Relaxed crystal structures

(AsCl4)(AsF6) (P4/n), relaxed in r2SCAN+D4:
{"group": "P4/n", "origin": 2, "cell": {"a": 8.604, "c": 6.162}, "sites": [["As", "2a", 0.25, 0.75, 0], ["As", "2c", 0.25, 0.25, 0.6812], ["Cl", "8g", 0.2087, 0.5598, 0.1981], ["F", "2c", 0.25, 0.25, 0.3975], ["F", "2c", 0.25, 0.25, 0.9609], ["F", "8g", 0.4398, 0.3208, 0.6788]]}

(Cl3)(AsF6) (P2/c), relaxed in r2SCAN+D4:
{"group": "P2/c", "cell": {"a": 6.633, "b": 6.448, "c": 9.271, "beta": 121.64}, "sites": [["As", "2e", 0, 0.1715, 0.25], ["Cl", "2f", 0.5, 0.5243, 0.25], ["Cl", "4g", 0.3318, 0.2871, 0.8231], ["F", "4g", 0.1092, 0.3583, 0.4076], ["F", "4g", 0.1188, 0.0243, 0.9039], ["F", "4g", 0.2645, 0.1746, 0.2527]]}

(Cl3)(AsF6) (P2/c), relaxed in r2SCAN+rVV10:
{"group": "P2/c", "cell": {"a": 6.568, "b": 6.406, "c": 9.166, "beta": 122.31}, "sites": [["As", "2e", 0, 0.1594, 0.25], ["Cl", "2f", 0.5, 0.5082, 0.25], ["Cl", "4g", 0.3311, 0.3014, 0.824], ["F", "4g", 0.1039, 0.3475, 0.41], ["F", "4g", 0.1163, 0.0376, 0.9068], ["F", "4g", 0.2742, 0.1626, 0.2624]]}

ClO2F (P212121), relaxed in r2SCAN+D4:
{"group": "P2_12_12_1", "cell": {"a": 6.263, "b": 8.061, "c": 4.902}, "sites": [["Cl", "4a", 0.9758, 0.1449, 0.2026], ["O", "4a", 0.1477, 0.0876, 0.3681], ["O", "4a", 0.0375, 0.2201, 0.9513], ["F", "4a", 0.8719, 0.9536, 0.0828]]}

SbCl3F6 (P2/c), relaxed in r2SCAN+D4:
{"group": "P2/c", "cell": {"a": 6.83, "b": 6.421, "c": 9.461, "beta": 122.42}, "sites": [["Sb", "2e", 0, 0.1485, 0.25], ["Cl", "2f", 0.5, 0.4953, 0.25], ["Cl", "4g", 0.3384, 0.3175, 0.8241], ["F", "4g", 0.1044, 0.351, 0.4202], ["F", "4g", 0.1236, 0.0691, 0.9124], ["F", "4g", 0.2918, 0.1573, 0.2699]]}

SbICl2F6 (P2/c), relaxed in r2SCAN+D4:
{"group": "P2/c", "cell": {"a": 7.355, "b": 6.701, "c": 10.211, "beta": 129.91}, "sites": [["Sb", "2e", 0, 0.1247, 0.25], ["I", "2f", 0.5, 0.4025, 0.25], ["Cl", "4g", 0.3188, 0.3686, 0.8001], ["F", "4g", 0.1081, 0.3214, 0.4171], ["F", "4g", 0.1202, 0.0762, 0.916], ["F", "4g", 0.3004, 0.1324, 0.2986]]}

ClF·HF (P21), relaxed in r2SCAN+D4:
{"group": "P2_1", "cell": {"a": 7.994, "b": 4.116, "c": 5.315, "beta": 121.72}, "sites": [["F", "2a", 0.0535, -0.0043, 0.943], ["H", "2a", 0.0112, 0.1984, 0.9872], ["Cl", "2a", 0.4346, 1, 0.2007], ["F", "2a", 0.6758, 1, 0.3874]]}

SbCl3F6 (P-1), relaxed in r2SCAN+D4:
{"group": "P-1", "cell": {"a": 8.202, "b": 5.666, "c": 8.119, "alpha": 106.42, "beta": 89.48, "gamma": 87.06}, "sites": [["Sb", "2i", 0.2552, 0.0157, 0.7063], ["F", "2i", 0.1499, 0.7189, 0.695], ["F", "2i", 0.362, 0.3096, 0.7236], ["F", "2i", 0.4499, 0.8238, 0.6209], ["F", "2i", 0.0644, 0.1984, 0.8079], ["F", "2i", 0.3256, 0.0253, 0.9333], ["F", "2i", 0.19, -0.0028, 0.4819], ["Cl", "2i", 0.6538, 0.495, 0.7544], ["Cl", "2i", 0.8717, 0.6209, 0.7273], ["Cl", "2i", 0.6816, 0.2688, 0.9046]]}

SbCl3F6 (P21/c), relaxed in r2SCAN+D4:
{"group": "P2_1/c", "cell": {"a": 5.608, "b": 8.35, "c": 16.686, "beta": 106.76}, "sites": [["Sb", "4e", 0.0025, 0.2668, 0.8485], ["F", "4e", 0.6914, 0.1558, 0.8237], ["F", "4e", 0.3109, 0.377, 0.8749], ["F", "4e", 0.8276, 0.4631, 0.8338], ["F", "4e", 0.1678, 0.0691, 0.871], ["F", "4e", 0.0158, 0.2756, 0.965], ["F", "4e", 0.9882, 0.2606, 0.7348], ["Cl", "4e", 0.5049, 0.6669, 0.8848], ["Cl", "4e", 0.6171, 0.8814, 0.8579], ["Cl", "4e", 0.2763, 0.7052, 0.9559]]}

SbBrCl2F6 (P-1), relaxed in r2SCAN+D4:
{"group": "P-1", "cell": {"a": 8.183, "b": 5.711, "c": 8.494, "alpha": 108.17, "beta": 89.88, "gamma": 84.56}, "sites": [["Sb", "2i", 0.2596, 0.0175, 0.7048], ["F", "2i", 0.1608, 0.7229, 0.6849], ["F", "2i", 0.3647, 0.3089, 0.7255], ["F", "2i", 0.4616, 0.8192, 0.6187], ["F", "2i", 0.0651, 0.211, 0.8009], ["F", "2i", 0.3303, 0.0258, 0.9198], ["F", "2i", 0.2004, 1.0009, 0.4882], ["Br", "2i", 0.6349, 0.51, 0.753], ["Cl", "2i", 0.8636, 0.6418, 0.7248], ["Cl", "2i", 0.6895, 0.278, 0.9048]]}

(SCl3)(BF4) (P-1), relaxed in r2SCAN+D4:
{"group": "P-1", "cell": {"a": 7.106, "b": 5.433, "c": 8.402, "alpha": 96.54, "beta": 92.82, "gamma": 86.2}, "sites": [["B", "2i", 0.2842, 0.1488, 0.783], ["F", "2i", 0.2386, 0.1404, 0.9428], ["F", "2i", 0.3522, 0.3816, 0.7673], ["F", "2i", 0.4232, 0.9612, 0.7394], ["F", "2i", 0.1233, 0.1141, 0.6821], ["S", "2i", 0.698, 0.5171, 0.7499], ["Cl", "2i", 0.9262, 0.7002, 0.7223], ["Cl", "2i", 0.7721, 0.2899, 0.9126], ["Cl", "2i", 0.6904, 0.2886, 0.5468]]}
